Relaxed surfaces of Sb2Ag2Li3Na (P-4m2)

Miller indices refer to the conventional cell with roughly a = 4.8 Å, c = 6.7 Å. A slab's termination, or an adsorbate's site, needn't be the most stable one. Unless it was free, the lattice is the bulk crystal's, which may come from another functional.

A (100) slab (6 Ag, 9 Li, 3 Na and 6 Sb atoms), relaxed in r2SCAN+rVV10 with the first 8 atoms held:
24
Lattice="4.7345 0 0 0 6.6992 0 0 0 26.6563" pbc="T T F"
Sb 0 0 12.145
Ag 2.367 1.753 12.145
Li 0 3.35 12.145
Li 2.367 4.985 12.145
Na 2.367 0 14.512
Li 0 1.714 14.512
Sb 2.367 3.35 14.512
Ag 0 4.946 14.512
Li 2.367 5.956 6.296
Sb 0 0.047 7.363
Ag 2.367 1.635 7.598
Li 0 3.552 7.635
Sb 2.367 3.38 9.733
Na 2.367 6.572 9.715
Li 0 1.671 9.768
Ag 0 4.962 9.912
Li 0 3.247 16.63
Sb 0 0.054 16.917
Ag 2.367 1.775 16.975
Li 2.367 4.964 16.999
Ag 0 4.713 18.809
Li 0 1.998 19.041
Sb 2.367 3.339 19.39
Na 2.367 6.634 19.562

A (112) slab (10 Ag, 15 Li, 5 Na and 10 Sb atoms), relaxed in r2SCAN+rVV10 with the first 8 atoms held:
40
Lattice="6.6956 0 0 0 9.4716 0 0 0 24.4022" pbc="T T F"
Ag 5.022 7.053 12.146
Sb 0 0.005 12.201
Na 3.348 0.005 12.201
Li 1.674 2.401 12.229
Sb 0 4.741 12.201
Li 3.348 4.741 12.201
Li 1.674 7.081 12.173
Ag 5.022 2.428 12.256
Na 3.405 4.795 7.068
Sb 6.603 0.02 7.275
Sb 0.038 4.762 7.424
Li 1.379 2.321 7.468
Li 1.332 7.204 7.505
Li 3.563 0.017 7.738
Ag 5.22 2.398 7.716
Ag 5.305 7.131 7.892
Li 4.95 4.699 9.722
Ag 1.498 9.311 9.691
Sb 3.313 2.268 9.779
Ag 1.77 4.672 9.812
Sb 3.28 7.08 9.794
Li 5.221 9.316 9.83
Na 0.048 2.356 9.978
Li 0.133 6.818 10.017
Li 0.133 2.663 14.385
Na 0.048 7.126 14.424
Li 5.221 0.166 14.572
Sb 3.28 2.402 14.608
Ag 1.77 4.809 14.59
Sb 3.313 7.214 14.623
Ag 1.498 0.171 14.712
Li 4.95 4.783 14.68
Ag 5.305 2.351 16.51
Ag 5.22 7.083 16.686
Li 3.563 9.465 16.664
Li 1.332 2.278 16.897
Li 1.379 7.161 16.934
Sb 0.038 4.72 16.979
Sb 6.603 9.462 17.127
Na 3.405 4.686 17.334

A (101) slab (6 Ag, 9 Li, 3 Na and 6 Sb atoms), relaxed in r2SCAN+rVV10 with the first 8 atoms held:
24
Lattice="4.7345 0 0 0 8.2034 0 0 0 25.4753" pbc="T T F"
Li 2.367 1.339 11.276
Li 0 5.504 11.322
Sb 0 2.738 12.266
Sb 2.367 6.84 12.266
Ag 0 8.144 13.187
Ag 2.367 4.17 13.277
Na 2.367 1.372 14.199
Li 0 5.474 14.199
Li 0 8.18 7.341
Li 2.367 4.208 7.406
Sb 2.367 1.36 8.398
Sb 0 5.544 8.436
Ag 0 2.766 8.666
Ag 2.367 6.883 9.108
Li 0 0.116 10.067
Na 2.367 4.05 10.251
Li 0 2.814 15.075
Li 2.367 6.775 15.198
Sb 2.367 4.065 16.444
Sb 0 0.001 16.46
Ag 0 5.444 16.858
Ag 2.367 1.347 17.005
Li 0 2.717 17.804
Na 2.367 6.788 18.337

A (113) slab (24 Ag, 36 Li, 12 Na and 24 Sb atoms), relaxed in r2SCAN+rVV10 with the first 36 atoms held:
96
Lattice="6.6956 0 0 0 24.1453 0 0 0 25.9663" pbc="T T F"
Na 0 6.503 11.125
Sb 3.348 6.503 11.125
Sb 0 18.575 11.125
Na 3.348 18.575 11.125
Li 5.022 8.846 11.623
Li 1.674 20.919 11.623
Ag 1.674 8.868 11.655
Ag 5.022 20.941 11.655
Li 0 11.146 12.054
Sb 3.348 11.146 12.054
Sb 0 23.219 12.054
Li 3.348 23.219 12.054
Li 1.674 1.374 12.486
Ag 5.022 1.352 12.454
Ag 1.674 13.425 12.454
Li 5.022 13.446 12.486
Sb 0 3.717 12.983
Na 3.348 3.717 12.983
Na 0 15.79 12.983
Sb 3.348 15.79 12.983
Li 1.674 6.061 13.48
Ag 5.022 6.083 13.513
Li 5.022 18.134 13.48
Ag 1.674 18.155 13.513
Sb 0 8.361 13.912
Li 3.348 8.361 13.912
Li 0 20.434 13.912
Sb 3.348 20.434 13.912
Ag 5.022 10.64 14.311
Li 1.674 10.661 14.344
Ag 1.674 22.712 14.311
Li 5.022 22.734 14.344
Na 0 0.932 14.841
Sb 3.348 0.932 14.841
Sb 0 13.005 14.841
Na 3.348 13.005 14.841
Na 3.395 23.675 7.045
Sb 0.055 0.069 7.462
Li 1.366 2.403 7.771
Li 4.765 14.198 8.015
Sb 3.456 16.689 8.148
Sb 6.581 4.719 8.204
Ag 5.286 2.235 8.313
Ag 1.936 14.517 8.466
Li 6.662 16.713 8.617
Li 3.584 4.598 8.658
Li 1.362 6.951 8.694
Na 0.037 21.411 8.695
Li 4.798 19.025 8.785
Ag 1.815 18.889 8.945
Ag 5.173 6.989 8.993
Na 3.365 9.398 8.983
Sb 0.016 9.381 9.287
Sb 3.362 21.288 9.275
Li 1.487 11.726 9.656
Ag 1.76 23.588 9.74
Li 5.015 23.694 9.654
Ag 5.142 11.622 9.939
Li 0.232 1.534 10.22
Sb 3.271 1.868 10.204
Sb 6.61 13.973 10.151
Ag 1.525 4.097 10.503
Li 3.461 13.879 10.5
Li 5.242 3.963 10.637
Ag 4.91 16.265 10.63
Li 1.808 16.267 10.653
Ag 1.562 3.243 15.336
Li 5.156 3.24 15.313
Li 1.895 15.545 15.33
Li 0.113 5.628 15.466
Ag 4.873 15.41 15.464
Li 3.58 17.973 15.746
Sb 3.262 5.535 15.816
Sb 6.619 17.639 15.763
Ag 1.794 7.885 16.028
Ag 5.107 20.065 16.227
Li 4.835 7.782 16.31
Li 1.668 19.959 16.312
Sb 3.364 10.126 16.679
Sb 0.015 22.365 16.691
Ag 5.163 0.619 17.021
Na 0.017 10.109 16.983
Ag 1.825 12.519 16.973
Li 1.45 0.483 17.182
Li 3.314 2.794 17.349
Li 4.71 12.557 17.272
Li 0.236 14.91 17.308
Na 3.385 22.242 17.271
Ag 5.284 4.991 17.5
Ag 1.938 17.273 17.654
Sb 0.108 2.818 17.819
Sb 3.233 14.789 17.763
Li 1.417 5.31 17.951
Li 4.713 17.104 18.195
Sb 3.403 19.438 18.505
Na 0.047 19.978 18.921
